Relaxed surfaces of HoGa (Pm-3m)

Miller indices refer to the conventional cell with roughly a = 3.5 Å. A slab's termination, or an adsorbate's site, needn't be the most stable one. Unless it was free, the lattice is the bulk crystal's, which may come from another functional.

A (110) slab (12 Ga and 12 Ho atoms), relaxed in r2SCAN:
24
Lattice="6.1117 0 0 2.0372 5.7621 0 0 0 27.8154" pbc="T T F"
Ho 3.51 2.494 7.478
Ho 6.113 0.013 7.64
Ga 6.531 2.935 7.705
Ga 4.933 5.195 7.705
Ga 5.183 1.77 9.908
Ga 3.385 4.313 9.908
Ho 2.111 1.505 10.262
Ho 6.408 4.543 10.274
Ho 4.246 3.015 12.545
Ho 0.188 0.145 12.553
Ga 3.285 0.159 12.81
Ga 1.234 3.06 12.81
Ga 4.846 1.293 14.99
Ga 2.823 4.154 14.99
Ho 1.831 1.307 15.247
Ho 5.922 4.199 15.254
Ho 3.76 2.671 17.525
Ho 8.057 5.709 17.538
Ga 6.783 2.901 17.891
Ga 4.985 5.444 17.891
Ga 5.235 2.019 20.095
Ga 3.637 4.279 20.095
Ho 2.018 1.439 20.159
Ho 6.658 4.72 20.322

A (211) slab (11 Ga and 11 Ho atoms), relaxed in r2SCAN:
22
Lattice="4.9902 0 0 0 6.1117 0 0 0 29.7453" pbc="T T F"
Ho 0 0.205 7.732
Ga 0 3.203 7.882
Ga 2.495 1.022 8.973
Ho 2.495 4.069 9.066
Ga 0 5.036 10.446
Ho 0 1.971 10.646
Ho 2.495 0.025 11.968
Ga 2.495 3.095 12.007
Ho 0 4.151 13.384
Ga 0 1.054 13.488
Ho 2.495 2.037 14.873
Ga 2.495 5.093 14.873
Ga 0 3.02 16.258
Ho 0 6.035 16.361
Ga 2.495 0.979 17.739
Ho 2.495 4.049 17.777
Ho 0 2.104 19.1
Ga 0 5.15 19.299
Ho 2.495 0.006 20.68
Ga 2.495 3.052 20.772
Ga 0 0.871 21.863
Ho 0 3.87 22.013

A (111) slab (16 Ga and 16 Ho atoms), relaxed in r2SCAN:
32
Lattice="4.9902 0 0 0 8.6432 0 0 0 31.6378" pbc="T T F"
Ga 0 0.006 7.955
Ho 0 2.869 8.742
Ho 2.495 7.212 8.656
Ga 2.495 1.454 9.495
Ga 0 5.794 9.453
Ho 2.495 4.319 10.649
Ho 0 0.001 10.855
Ga 0 2.927 11.709
Ga 2.495 7.159 11.732
Ho 2.495 1.454 12.755
Ho 0 5.738 12.767
Ga 2.495 4.307 13.744
Ga 0 0.011 13.829
Ho 0 2.876 14.82
Ho 2.495 7.203 14.761
Ga 2.495 1.423 15.81
Ga 0 5.78 15.827
Ho 2.495 4.326 16.817
Ho 0 0 16.877
Ga 2.495 7.192 17.808
Ga 0 2.896 17.894
Ho 2.495 1.464 18.871
Ho 0 5.748 18.883
Ga 0 0.044 19.906
Ga 2.495 4.276 19.929
Ho 2.495 7.202 20.783
Ho 0 2.883 20.989
Ga 0 5.748 22.142
Ga 2.495 1.409 22.184
Ho 2.495 4.333 22.895
Ho 0 8.634 22.981
Ga 2.495 7.197 23.683

A (221) slab (26 Ga and 26 Ho atoms), relaxed in r2SCAN:
52
Lattice="7.8901 0 0 -3.1561 9.4682 0 0 0 30.6305" pbc="T T F"
Ga 1.018 0.368 7.962
Ho -0.029 7.859 8.329
Ho 1.527 3.19 8.389
Ga 3.767 1.269 8.711
Ga 2.357 6.075 8.877
Ho 3.183 9.056 9.204
Ho 4.79 4.15 9.305
Ga 5.457 7.08 9.786
Ga 7.071 2.375 9.885
Ho -0.105 5.279 10.61
Ho 1.539 0.474 10.804
Ga 2.383 3.468 11.229
Ga 0.853 8.135 11.158
Ho 4.767 1.585 11.731
Ho 3.238 6.344 11.779
Ga 5.533 4.456 12.302
Ga 3.884 9.204 12.361
Ho 0.014 2.643 12.968
Ho -1.572 7.352 12.981
Ga 0.821 5.509 13.52
Ga 2.391 0.813 13.604
Ho 3.189 3.683 14.149
Ho 1.535 8.408 14.105
Ga 5.524 1.822 14.708
Ga 3.928 6.585 14.733
Ho 0 0 15.315
Ho -1.578 4.734 15.315
Ga 0.806 2.883 15.898
Ga -0.79 7.647 15.922
Ho 3.199 1.06 16.526
Ho 1.546 5.785 16.482
Ga 2.344 8.655 17.027
Ga 3.913 3.959 17.111
Ho 6.306 2.116 17.649
Ho 4.72 6.825 17.663
Ga 0.851 0.264 18.27
Ga -0.799 5.012 18.329
Ho 1.497 3.125 18.851
Ho -0.033 7.883 18.899
Ga 2.351 6 19.401
Ga 3.881 1.333 19.473
Ho 3.195 8.994 19.826
Ho 4.839 4.189 20.021
Ga -2.337 7.093 20.746
Ga -0.723 2.388 20.844
Ho -0.056 5.318 21.326
Ho 1.551 0.413 21.427
Ga 2.377 3.394 21.754
Ga 0.967 8.199 21.919
Ho 3.207 6.279 22.241
Ho 4.763 1.609 22.302
Ga 3.717 9.1 22.668
